Relaxed structures from a DFT study of these cases:
- tetrakis(tert-butoxo)hafnium adsorbed on a full inhibitor layer of (dimethylamino)trimethylsilane (bound by SiMe3(NMe2) → SiC5H14N* + ½ H2; 2.0 per nm²) on bare W(110)
- the reaction Hf(OtBu)4 → C16H35HfO4* + H* (by C-H scission; Hf(OtBu)4 = tetrakis(tert-butoxo)hafnium) at a full inhibitor layer of (dimethylamino)trimethylsilane (bound by SiMe3(NMe2) → SiC5H14N* + ½ H2; 2.0 per nm²) on bare W(110)
- the reaction [C5H14NSi]* + Hf(OtBu)4 → OtBu* + [C5H14NSi]Hf(OtBu)3* (Hf(OtBu)4 = tetrakis(tert-butoxo)hafnium) at a full inhibitor layer of (dimethylamino)trimethylsilane (bound by SiMe3(NMe2) → SiC5H14N* + ½ H2; 2.0 per nm²) on bare W(110)
- the reaction Hf(OtBu)4 → Hf(OtBu)3* + OtBu* (Hf(OtBu)4 = tetrakis(tert-butoxo)hafnium) at a full inhibitor layer of (dimethylamino)trimethylsilane (bound by SiMe3(NMe2) → SiC5H14N* + ½ H2; 2.0 per nm²) on bare W(110)
- tetrakis(tert-butoxo)hafnium adsorbed on a full inhibitor layer of (dimethylamino)trimethylsilane (bound by SiMe3(NMe2) → SiC5H14N* + ½ H2; 2.0 per nm²), less one molecule per cell, on bare W(110)
- the reaction Hf(OtBu)4 → C16H35HfO4* + H* (by C-H scission; Hf(OtBu)4 = tetrakis(tert-butoxo)hafnium) at a full inhibitor layer of (dimethylamino)trimethylsilane (bound by SiMe3(NMe2) → SiC5H14N* + ½ H2; 2.0 per nm²), less one molecule per cell, on bare W(110)

They can include metastable forms and reference structures, such as a clean host or a free molecule. Learned potentials proposed many of the starting structures, and made any amorphous part.

A slab (C26H64HfN2O4Si2W84), relaxed in r2SCAN+rVV10 with the first 42 atoms held:
183
Lattice="12.9382 0 0 -5.9863 11.47 0 0 0 30" pbc="T T F"
W 3.862 0.273 6
W 11.586 0.819 6
W 6.373 1.365 6
W 1.159 1.912 6
W 8.883 2.458 6
W 3.669 3.004 6
W -1.545 3.55 6
W 6.179 4.096 6
W 0.965 4.643 6
W 8.69 5.189 6
W 3.476 5.735 6
W -1.738 6.281 6
W 5.986 6.827 6
W 0.772 7.374 6
W 8.497 7.92 6
W 3.283 8.466 6
W -1.931 9.012 6
W 5.793 9.558 6
W 0.579 10.104 6
W -4.635 10.651 6
W 3.09 11.197 6
W 0 0 8.235
W 7.724 0.546 8.235
W 2.51 1.092 8.235
W 10.235 1.639 8.235
W 5.021 2.185 8.235
W -0.193 2.731 8.235
W 7.531 3.277 8.235
W 2.317 3.823 8.235
W 10.042 4.37 8.235
W 4.828 4.916 8.235
W -0.386 5.462 8.235
W 7.338 6.008 8.235
W 2.124 6.554 8.235
W -3.09 7.101 8.235
W 4.635 7.647 8.235
W -0.579 8.193 8.235
W 7.145 8.739 8.235
W 1.931 9.285 8.235
W -3.283 9.832 8.235
W 4.441 10.378 8.235
W -0.772 10.924 8.235
W 5.802 9.549 10.447
W 3.866 0.271 10.473
W 11.583 0.815 10.475
W 6.368 1.378 10.457
W 1.164 1.912 10.474
W 8.885 2.458 10.487
W 3.67 3.002 10.469
W -1.537 3.549 10.467
W 6.185 4.113 10.477
W 0.961 4.644 10.467
W 8.687 5.183 10.49
W 3.473 5.73 10.467
W -1.745 6.269 10.475
W 5.98 6.827 10.471
W 0.778 7.386 10.484
W 8.489 7.904 10.478
W 3.279 8.468 10.481
W -1.933 9.015 10.468
W 0.582 10.109 10.491
W -4.633 10.656 10.467
W 3.074 11.184 10.475
W 0.025 0.013 12.623
W 10.272 1.634 12.626
W 5.056 2.178 12.61
W -0.199 2.727 12.635
W 2.314 3.814 12.626
W 4.804 4.91 12.616
W -0.4 5.445 12.624
W 2.117 6.539 12.621
W -3.105 7.088 12.627
W 4.595 7.661 12.608
W -0.6 8.187 12.625
W 7.132 8.763 12.603
W -3.279 9.824 12.615
W 4.431 10.352 12.621
W -0.759 10.922 12.63
W 7.759 0.509 12.66
W 2.522 1.095 12.653
W 7.555 3.255 12.661
W 10.004 4.375 12.73
W 7.303 6.052 12.747
W 1.884 9.226 12.82
C 9.375 0.282 14.318
H 4.133 10.881 14.538
C 8.947 3.774 14.638
H 7.917 3.277 14.705
H 9.944 1.111 14.811
H 5.067 5.733 15.147
N 7.162 6.045 15.14
H 2.768 0.344 15.215
H 9.554 3.035 15.178
H -2.841 7.286 15.17
N 1.927 9.357 15.206
H 7.878 8.039 15.324
H 5.701 0.289 15.374
H 6.02 4.254 15.373
H 2.9 7.497 15.443
H 6.116 7.868 15.358
H -0.197 9.407 15.389
H 0.536 7.806 15.544
H 3.983 8.888 15.494
H -5.528 10.596 15.461
H -0.488 4.5 15.643
C 5.966 5.313 15.627
Si 2.164 11.117 15.62
Si 8.678 5.244 15.745
C 7.058 7.419 15.688
H 1.826 5.503 15.829
C 3.003 8.523 15.805
C 0.655 8.863 15.798
C 6.536 0.49 16.047
H 6.691 1.574 16.033
H 1.988 1.712 16.039
H 0.147 2.898 15.978
H -1.956 6.029 16.014
C -2.925 6.527 15.96
H 2.511 3.912 16.145
C 2.549 0.79 16.196
H -3.272 9.531 16.218
H -0.186 0.482 16.403
C -0.237 3.806 16.451
C -5.605 11.019 16.47
C 2.064 4.789 16.622
H 3.507 1.033 16.666
H 5.853 5.422 16.713
H 7.073 7.406 16.788
H -3.088 7.059 16.904
H 2.935 8.53 16.899
H 0.671 8.967 16.893
H -1.149 3.556 17.001
H 6.258 0.203 17.068
H 6.783 10.318 17.105
C -4.222 11.28 17.06
C -3.443 9.978 17.202
H 4.148 10.864 17.167
C 3.122 11.231 17.235
H 2.802 5.232 17.297
C 0.805 4.403 17.391
H -0.034 6.403 17.421
H 9.158 0.819 17.516
H 7.668 3.743 17.486
C 8.362 4.587 17.48
H -2.473 10.168 17.669
H -3.995 9.271 17.826
H 9.314 4.23 17.888
C 0.237 5.613 18.126
H 2.622 10.71 18.057
H 4.457 2.997 18.203
H 7.984 5.346 18.17
O 1.595 0.377 18.348
O 1.147 3.426 18.354
H -0.656 5.33 18.688
H 11.179 1.904 18.773
H 0.976 6.008 18.826
H 4.793 0.641 19.012
H 5.89 3.598 19.059
C 4.823 3.384 19.159
H 4.299 4.318 19.373
Hf 1.49 1.926 19.483
H 5.763 11.091 19.622
H 6.301 1.141 19.808
H 9.769 2.059 19.835
C 10.85 2.209 19.772
C 5.221 1.034 19.939
H 11.064 3.272 19.897
C 4.571 2.374 20.278
O 3.176 2.173 20.411
C 5.385 11.374 20.607
H 5.033 0.312 20.735
O 0.036 1.67 20.742
H 4.324 11.116 20.66
C 11.586 1.397 20.838
H 5.923 10.797 21.361
C 5.098 2.907 21.606
H 6.179 3.06 21.567
H 4.62 3.859 21.843
C 11.123 1.804 22.232
H 10.059 1.598 22.368
H 4.873 2.202 22.407
H 11.296 2.87 22.388
H 11.685 1.251 22.986

A slab (C26H64HfN2O4Si2W84), relaxed in r2SCAN+rVV10 with the first 42 atoms held:
183
Lattice="12.9382 0 0 -5.9863 11.47 0 0 0 30" pbc="T T F"
W 3.862 0.273 6
W 11.586 0.819 6
W 6.373 1.365 6
W 1.159 1.912 6
W 8.883 2.458 6
W 3.669 3.004 6
W -1.545 3.55 6
W 6.179 4.096 6
W 0.965 4.643 6
W 8.69 5.189 6
W 3.476 5.735 6
W -1.738 6.281 6
W 5.986 6.827 6
W 0.772 7.374 6
W 8.497 7.92 6
W 3.283 8.466 6
W -1.931 9.012 6
W 5.793 9.558 6
W 0.579 10.104 6
W -4.635 10.651 6
W 3.09 11.197 6
W 0 0 8.235
W 7.724 0.546 8.235
W 2.51 1.092 8.235
W 10.235 1.639 8.235
W 5.021 2.185 8.235
W -0.193 2.731 8.235
W 7.531 3.277 8.235
W 2.317 3.823 8.235
W 10.042 4.37 8.235
W 4.828 4.916 8.235
W -0.386 5.462 8.235
W 7.338 6.008 8.235
W 2.124 6.554 8.235
W -3.09 7.101 8.235
W 4.635 7.647 8.235
W -0.579 8.193 8.235
W 7.145 8.739 8.235
W 1.931 9.285 8.235
W -3.283 9.832 8.235
W 4.441 10.378 8.235
W -0.772 10.924 8.235
W 5.804 9.549 10.447
W 3.866 0.271 10.472
W 11.583 0.815 10.473
W 6.367 1.378 10.46
W 1.163 1.913 10.472
W 8.884 2.458 10.486
W 3.67 3.002 10.47
W -1.539 3.55 10.465
W 6.185 4.112 10.477
W 0.962 4.644 10.469
W 8.687 5.183 10.489
W 3.472 5.73 10.467
W -1.745 6.269 10.475
W 5.981 6.827 10.469
W 0.778 7.386 10.483
W 8.489 7.905 10.479
W 3.281 8.469 10.479
W -1.934 9.015 10.468
W 0.583 10.108 10.489
W -4.633 10.655 10.469
W 3.074 11.184 10.475
W 0.031 0.013 12.627
W 2.521 1.092 12.638
W 10.271 1.633 12.623
W 5.054 2.176 12.617
W -0.201 2.723 12.632
W 2.315 3.811 12.638
W 4.806 4.912 12.613
W -0.402 5.446 12.625
W 2.115 6.542 12.619
W -3.104 7.089 12.626
W 4.594 7.661 12.606
W -0.602 8.186 12.623
W 7.131 8.763 12.605
W -3.282 9.827 12.627
W 4.433 10.35 12.621
W -0.762 10.926 12.623
W 7.76 0.511 12.666
W 7.555 3.251 12.661
W 10.002 4.376 12.728
W 7.307 6.052 12.747
W 1.877 9.234 12.812
C 9.401 0.27 14.314
H 4.174 10.873 14.528
C 8.953 3.757 14.639
H 7.928 3.249 14.704
H 9.975 1.103 14.798
H 5.071 5.722 15.134
N 7.168 6.021 15.137
H 9.568 3.019 15.171
H -2.804 7.235 15.207
N 1.868 9.369 15.191
H 2.204 4.249 15.291
H 6.146 7.862 15.319
H 5.863 0.554 15.417
H 6.016 4.235 15.353
H 0.302 7.971 15.443
H 7.911 7.996 15.364
H -0.237 9.655 15.385
H -0.401 3.935 15.457
H 2.628 7.414 15.456
H 3.861 8.68 15.46
C 5.966 5.293 15.614
Si 2.233 11.102 15.644
C 7.064 7.391 15.689
Si 8.678 5.215 15.757
C 2.853 8.43 15.794
C 0.543 8.991 15.756
H 0.736 0.335 15.923
H -1.939 5.951 16.026
C -2.9 6.472 15.99
H -3.044 9.687 15.98
H -2.768 11.431 15.955
C 6.69 0.586 16.126
H 2.379 2.685 16.117
H 7.294 10.095 16.054
H 6.976 1.637 16.237
H -0.122 2.403 16.295
C 2.264 3.76 16.274
H 0.729 6.046 16.32
C -0.229 3.481 16.44
C -2.927 10.573 16.612
C -5.404 10.989 16.634
H 5.85 5.396 16.7
H 3.156 4.141 16.783
H 7.025 7.369 16.788
H -3.041 6.994 16.944
H 2.803 8.463 16.889
H 0.566 9.024 16.855
H 6.347 0.235 17.105
H -1.103 3.667 17.07
C 1.018 4.062 17.099
H 4.233 10.618 17.099
H -2.039 10.442 17.237
C 3.261 11.099 17.219
C 0.858 5.564 17.291
H 6.68 11.235 17.274
H 9.428 0.672 17.502
H 7.589 3.77 17.513
C 8.331 4.571 17.493
C -4.155 10.792 17.488
H 1.741 5.983 17.78
H 9.264 4.167 17.901
H -0.016 5.778 17.91
H -4.466 8.691 17.933
H 2.743 10.626 18.058
O 2.037 0.501 18.244
H 8 5.358 18.177
H 4.829 2.192 18.263
O 1.173 3.463 18.375
C -4.336 9.635 18.467
H 11.216 1.969 18.858
H 6.369 2.196 19.142
H 4.198 4.467 19.133
H -3.458 9.55 19.111
H 7.725 9.804 19.096
C 5.305 1.958 19.221
H 5.2 0.885 19.397
Hf 1.677 1.949 19.443
H 5.515 11.11 19.687
C 11.024 2.312 19.879
H -1.568 3.345 19.961
H 5.756 4.575 19.978
H 9.946 2.288 20.053
C 4.719 4.242 20.068
O 3.286 2.367 20.445
C 4.648 2.743 20.355
O 0.214 1.497 20.624
C 5.34 11.439 20.714
C 11.761 1.423 20.879
H 4.238 4.803 20.871
H 4.277 11.32 20.936
H 5.911 10.798 21.387
C 5.311 2.415 21.687
H 6.365 2.701 21.683
H 5.239 1.344 21.885
C 11.519 1.901 22.306
H -1.075 2.93 22.418
H 4.808 2.947 22.496
H 10.458 1.858 22.56
H 12.073 1.276 23.007

A slab (C26H64HfN2O4Si2W84), relaxed in r2SCAN+rVV10 with the first 42 atoms held:
183
Lattice="12.9382 0 0 -5.9863 11.47 0 0 0 30" pbc="T T F"
W 3.862 0.273 6
W 11.586 0.819 6
W 6.373 1.365 6
W 1.159 1.912 6
W 8.883 2.458 6
W 3.669 3.004 6
W -1.545 3.55 6
W 6.179 4.096 6
W 0.965 4.643 6
W 8.69 5.189 6
W 3.476 5.735 6
W -1.738 6.281 6
W 5.986 6.827 6
W 0.772 7.374 6
W 8.497 7.92 6
W 3.283 8.466 6
W -1.931 9.012 6
W 5.793 9.558 6
W 0.579 10.104 6
W -4.635 10.651 6
W 3.09 11.197 6
W 0 0 8.235
W 7.724 0.546 8.235
W 2.51 1.092 8.235
W 10.235 1.639 8.235
W 5.021 2.185 8.235
W -0.193 2.731 8.235
W 7.531 3.277 8.235
W 2.317 3.823 8.235
W 10.042 4.37 8.235
W 4.828 4.916 8.235
W -0.386 5.462 8.235
W 7.338 6.008 8.235
W 2.124 6.554 8.235
W -3.09 7.101 8.235
W 4.635 7.647 8.235
W -0.579 8.193 8.235
W 7.145 8.739 8.235
W 1.931 9.285 8.235
W -3.283 9.832 8.235
W 4.441 10.378 8.235
W -0.772 10.924 8.235
W 5.807 9.552 10.448
W 3.875 0.268 10.468
W 11.588 0.814 10.475
W 6.368 1.379 10.455
W 1.158 1.913 10.464
W 8.887 2.458 10.488
W 3.658 2.982 10.479
W -1.541 3.551 10.464
W 6.182 4.111 10.476
W 0.961 4.644 10.462
W 8.684 5.182 10.488
W 3.472 5.728 10.464
W -1.748 6.269 10.475
W 5.977 6.826 10.47
W 0.774 7.385 10.483
W 8.488 7.906 10.477
W 3.279 8.464 10.478
W -1.937 9.017 10.472
W 0.587 10.107 10.488
W -4.619 10.677 10.49
W 3.078 11.184 10.47
W 0.028 0.025 12.642
W 10.272 1.64 12.622
W 5.059 2.172 12.598
W -0.207 2.736 12.612
W 2.297 3.826 12.611
W 4.797 4.912 12.613
W -0.415 5.448 12.62
W 2.105 6.544 12.624
W -3.12 7.059 12.623
W 4.591 7.657 12.605
W -0.586 8.161 12.638
W 7.133 8.749 12.588
W -3.282 9.82 12.63
W 4.427 10.35 12.608
W -0.73 10.938 12.622
W 7.77 0.508 12.653
W 7.553 3.252 12.67
W 9.999 4.364 12.735
W 7.287 6.038 12.746
W 2.512 1.101 12.848
W 1.901 9.222 12.809
H -1.569 9.591 13.685
C 9.384 0.292 14.312
H 4.141 10.893 14.531
H 7.907 3.321 14.73
C 8.942 3.801 14.655
H 9.941 1.123 14.816
H 7.128 10.846 14.842
C 2.475 1.139 15.07
N 7.149 6.059 15.135
H -2.902 7.377 15.068
H 9.545 3.065 15.203
H 5.063 5.698 15.168
N 1.979 9.344 15.2
H -3.565 9.764 15.165
H 5.658 0.138 15.258
H 2.044 2.127 15.279
H 6.051 7.848 15.341
H 7.807 8.076 15.255
H 3.528 1.205 15.377
H 6.052 4.247 15.416
H 3.041 7.534 15.431
H 4.059 8.975 15.459
H -0.135 9.32 15.452
C 5.976 5.309 15.648
H 0.654 7.745 15.573
Si 2.142 11.115 15.58
H -0.208 0.928 15.676
H -0.524 4.62 15.722
Si 8.691 5.302 15.727
C 7.016 7.44 15.656
C 3.102 8.566 15.786
C 0.745 8.804 15.829
C -5.671 11.445 15.768
C 6.466 0.42 15.937
H 6.555 1.508 15.865
H 1.753 5.679 15.914
H -1.961 6.182 15.945
C -2.95 6.636 15.881
H 0.222 3.055 16
C 1.799 0.177 16.054
C -3.473 10.304 16.121
H 2.523 4.136 16.273
H -2.411 10.445 16.337
C -0.229 3.914 16.503
H 6.8 10.854 16.563
C 2.017 4.994 16.723
H 5.873 5.44 16.732
H -3.129 7.198 16.805
H 7.062 7.455 16.755
H 3.051 8.577 16.882
H 0.792 8.907 16.923
H -3.915 9.679 16.901
H 6.18 0.168 16.963
H -1.123 3.578 17.037
H 4.075 10.974 17.196
C 3.033 11.298 17.224
O 1.884 0.747 17.361
H 2.713 5.492 17.404
H 9.015 0.891 17.485
H 4.452 2.1 17.485
C 0.77 4.535 17.475
C 8.442 4.702 17.494
H -0.183 6.484 17.542
H 7.787 3.83 17.553
H 9.419 4.402 17.891
H 5.964 2.865 17.996
H 2.53 10.77 18.04
H 8.048 5.471 18.164
C 0.131 5.696 18.23
C 4.913 2.722 18.259
H 4.422 3.698 18.258
O 1.151 3.554 18.42
H 11.251 1.595 18.529
H -0.745 5.346 18.781
H 4.997 0.042 18.92
H 0.841 6.117 18.944
H 5.91 10.649 18.891
Hf 1.696 1.788 18.954
H 6.525 0.8 19.425
C 11.069 1.71 19.602
C 4.77 2.067 19.632
C 5.46 0.705 19.656
H 10.007 1.535 19.79
O 3.394 1.862 19.902
H 11.313 2.736 19.885
C 5.684 10.764 19.954
O 0.362 1.02 20.124
H 4.64 10.49 20.12
C 11.941 0.732 20.389
H 6.32 10.078 20.517
H 5.354 0.249 20.641
H 6.406 3.159 20.551
C 5.341 2.977 20.715
H 4.819 3.935 20.709
H 5.211 2.52 21.697
C 11.703 0.895 21.886
H 10.67 0.654 22.146
H 11.909 1.923 22.186
H 12.368 0.233 22.442

A slab (C26H64HfN2O4Si2W84), relaxed in r2SCAN+rVV10 with the first 42 atoms held:
183
Lattice="12.9382 0 0 -5.9863 11.47 0 0 0 30" pbc="T T F"
W 3.862 0.273 6
W 11.586 0.819 6
W 6.373 1.365 6
W 1.159 1.912 6
W 8.883 2.458 6
W 3.669 3.004 6
W -1.545 3.55 6
W 6.179 4.096 6
W 0.965 4.643 6
W 8.69 5.189 6
W 3.476 5.735 6
W -1.738 6.281 6
W 5.986 6.827 6
W 0.772 7.374 6
W 8.497 7.92 6
W 3.283 8.466 6
W -1.931 9.012 6
W 5.793 9.558 6
W 0.579 10.104 6
W -4.635 10.651 6
W 3.09 11.197 6
W 0 0 8.235
W 7.724 0.546 8.235
W 2.51 1.092 8.235
W 10.235 1.639 8.235
W 5.021 2.185 8.235
W -0.193 2.731 8.235
W 7.531 3.277 8.235
W 2.317 3.823 8.235
W 10.042 4.37 8.235
W 4.828 4.916 8.235
W -0.386 5.462 8.235
W 7.338 6.008 8.235
W 2.124 6.554 8.235
W -3.09 7.101 8.235
W 4.635 7.647 8.235
W -0.579 8.193 8.235
W 7.145 8.739 8.235
W 1.931 9.285 8.235
W -3.283 9.832 8.235
W 4.441 10.378 8.235
W -0.772 10.924 8.235
W 5.807 9.558 10.447
W 3.877 0.269 10.465
W 11.587 0.815 10.477
W 6.368 1.381 10.451
W 1.161 1.905 10.481
W 8.884 2.46 10.488
W 3.668 2.998 10.467
W -1.536 3.548 10.476
W 6.185 4.115 10.476
W 0.957 4.641 10.469
W 8.686 5.182 10.487
W 3.469 5.733 10.467
W -1.746 6.263 10.477
W 5.976 6.826 10.468
W 0.774 7.386 10.483
W 8.489 7.902 10.472
W 3.277 8.47 10.478
W -1.934 9.012 10.471
W 0.584 10.109 10.491
W -4.626 10.659 10.475
W 3.078 11.186 10.467
W 7.758 0.509 12.644
W 10.264 1.632 12.614
W 5.032 2.184 12.602
W 2.318 3.865 12.624
W 4.8 4.922 12.614
W -0.405 5.436 12.632
W 2.108 6.552 12.622
W -3.118 7.052 12.62
W 4.595 7.671 12.603
W -0.587 8.16 12.639
W 7.139 8.762 12.589
W -3.296 9.805 12.623
W 4.443 10.374 12.611
W -0.751 10.942 12.633
W 0.057 0 12.704
W 2.508 1.13 12.666
W -0.19 2.728 12.66
W 7.547 3.252 12.664
W 9.99 4.363 12.742
W 7.29 6.044 12.745
W 1.89 9.228 12.807
H -1.591 9.591 13.689
C 9.352 0.294 14.306
H 4.082 10.882 14.536
C 0.953 1.028 14.556
H 2.034 1.427 14.601
H 7.908 3.272 14.717
C 8.933 3.777 14.654
H 9.905 1.121 14.816
H 0.412 1.976 14.82
H 5.041 5.675 15.103
N 7.126 6.03 15.127
H -2.934 7.328 15.142
H -4.134 9.887 15.127
H 5.571 0.178 15.201
H 9.546 3.047 15.198
N 1.941 9.351 15.188
H 7.787 8.038 15.3
H 6.02 4.218 15.372
H 6.032 7.818 15.354
H 4.024 8.978 15.42
H -0.174 9.307 15.432
H 6.221 10.382 15.443
H 2.995 7.547 15.47
Si 2.068 11.13 15.543
C 5.941 5.28 15.605
H 0.634 7.742 15.578
Si 8.65 5.257 15.742
C 6.989 7.399 15.676
C 3.07 8.593 15.784
C 0.711 8.806 15.818
H -2.996 11.069 15.814
C 0.929 0.225 15.901
C 6.383 0.425 15.89
H 6.484 1.514 15.86
H 2.72 5.241 15.934
C -2.975 6.569 15.937
C -3.983 10.616 15.934
H -1.991 6.097 15.963
H 11.751 0.467 16.166
H 2.451 3.514 16.152
H 0.207 5.582 16.211
C 6.501 11.129 16.192
H -0.032 3.861 16.494
C 2.651 4.449 16.684
H 5.806 5.411 16.686
H 7.017 7.389 16.776
H 6.093 0.136 16.904
O 1.239 1.136 16.945
H -3.13 7.101 16.883
H 3.043 8.649 16.878
H 0.75 8.926 16.911
H -4.02 10.088 16.892
C 0.195 4.811 16.987
H 3.612 4.359 17.198
H 6.489 10.677 17.189
H 3.931 10.971 17.246
C 2.897 11.317 17.223
H 8.885 0.911 17.486
H 7.642 3.786 17.521
C 8.334 4.631 17.49
C 1.544 4.734 17.693
H -0.598 5.039 17.704
H 1.845 6.873 17.791
H 4.778 1.901 17.885
H 9.288 4.288 17.902
H 2.342 10.798 18.011
H 7.957 5.407 18.163
H -1.583 10.838 18.16
H 10.71 2.061 18.496
C 1.825 6.016 18.465
O 1.502 3.668 18.635
Hf 1.401 1.749 18.762
C 5.084 1.944 18.934
H 6.171 1.835 18.981
H 2.789 5.948 18.974
H 1.049 6.18 19.216
C -1.26 10.931 19.199
H 4.815 2.925 19.333
H -0.184 10.744 19.254
H -1.582 3.417 19.438
C 10.803 2.476 19.502
H 4.666 11.204 19.532
O 2.983 1.023 19.601
C 4.378 0.849 19.734
O -0.129 1.217 19.811
H -1.774 10.169 19.787
H 9.802 2.686 19.886
C 11.552 1.493 20.4
C 10.791 0.177 20.519
H 9.808 0.332 20.97
H 5.367 10.947 21.139
C 4.735 0.957 21.213
H 5.808 0.82 21.366
H 4.45 1.938 21.596
H -0.567 3.025 21.681
H 4.201 0.195 21.784
C 11.793 2.104 21.777
H 10.849 2.338 22.274
H -0.585 1.407 22.402

A slab (C10H28N2Si2W84), relaxed in r2SCAN+rVV10 with the first 42 atoms held:
126
Lattice="12.9382 0 0 -5.9863 11.47 0 0 0 25" pbc="T T F"
W 3.862 0.273 6
W 11.586 0.819 6
W 6.373 1.365 6
W 1.159 1.912 6
W 8.883 2.458 6
W 3.669 3.004 6
W -1.545 3.55 6
W 6.179 4.096 6
W 0.965 4.643 6
W 8.69 5.189 6
W 3.476 5.735 6
W -1.738 6.281 6
W 5.986 6.827 6
W 0.772 7.374 6
W 8.497 7.92 6
W 3.283 8.466 6
W -1.931 9.012 6
W 5.793 9.558 6
W 0.579 10.104 6
W -4.635 10.651 6
W 3.09 11.197 6
W 0 0 8.235
W 7.724 0.546 8.235
W 2.51 1.092 8.235
W 10.235 1.639 8.235
W 5.021 2.185 8.235
W -0.193 2.731 8.235
W 7.531 3.277 8.235
W 2.317 3.823 8.235
W 10.042 4.37 8.235
W 4.828 4.916 8.235
W -0.386 5.462 8.235
W 7.338 6.008 8.235
W 2.124 6.554 8.235
W -3.09 7.101 8.235
W 4.635 7.647 8.235
W -0.579 8.193 8.235
W 7.145 8.739 8.235
W 1.931 9.285 8.235
W -3.283 9.832 8.235
W 4.441 10.378 8.235
W -0.772 10.924 8.235
W 5.805 9.551 10.447
W 3.866 0.271 10.473
W 11.582 0.816 10.474
W 6.368 1.378 10.459
W 1.163 1.913 10.471
W 8.884 2.459 10.488
W 3.67 3.001 10.47
W -1.539 3.55 10.468
W 6.184 4.113 10.478
W 0.96 4.643 10.47
W 8.687 5.183 10.489
W 3.471 5.729 10.47
W -1.745 6.268 10.473
W 5.981 6.829 10.47
W 0.778 7.384 10.483
W 8.49 7.907 10.477
W 3.28 8.467 10.479
W -1.932 9.015 10.464
W 0.584 10.109 10.487
W -4.633 10.659 10.468
W 3.075 11.184 10.472
W 0.029 0.017 12.628
W 2.519 1.094 12.647
W 10.27 1.633 12.627
W 5.053 2.176 12.617
W -0.199 2.723 12.637
W 2.314 3.811 12.634
W 4.806 4.912 12.617
W -0.398 5.443 12.631
W 2.12 6.536 12.625
W -3.1 7.093 12.62
W 4.596 7.663 12.604
W -0.603 8.184 12.619
W 7.132 8.769 12.606
W -3.281 9.832 12.624
W 4.433 10.349 12.619
W -0.762 10.927 12.624
W 7.759 0.507 12.663
W 7.551 3.256 12.663
W 10.001 4.374 12.732
W 7.309 6.057 12.743
W 1.877 9.227 12.808
C 9.391 0.261 14.316
H 4.163 10.865 14.527
C 8.931 3.77 14.639
H 7.891 3.297 14.705
H 9.959 1.091 14.811
N 7.212 6.098 15.131
H 9.525 3.019 15.175
H 5.108 5.875 15.153
H -2.694 7.203 15.193
N 1.869 9.33 15.183
H 6.252 7.974 15.309
H 8.021 8.056 15.32
H -0.249 9.546 15.334
H 6 4.359 15.372
H 2.639 7.38 15.431
H 5.802 0.401 15.473
H 0.352 7.889 15.489
H 3.866 8.651 15.456
C 5.989 5.419 15.629
Si 2.221 11.068 15.633
Si 8.696 5.245 15.746
C 7.162 7.481 15.668
C 2.857 8.394 15.781
C 0.55 8.933 15.75
C -2.842 6.458 15.984
C 6.673 0.548 16.112
H 6.912 1.614 16.065
H -1.904 5.899 16.056
H 5.891 5.531 16.715
H 7.146 7.475 16.767
H 0.556 9.028 16.845
H -2.993 7.001 16.923
H 2.801 8.415 16.876
H 6.409 0.306 17.148
H 4.238 10.611 17.072
C 3.248 11.05 17.208
H 9.374 0.617 17.53
H 7.575 3.825 17.498
C 8.333 4.611 17.481
H 9.256 4.186 17.888
H 2.749 10.525 18.027
H 8.018 5.402 18.167
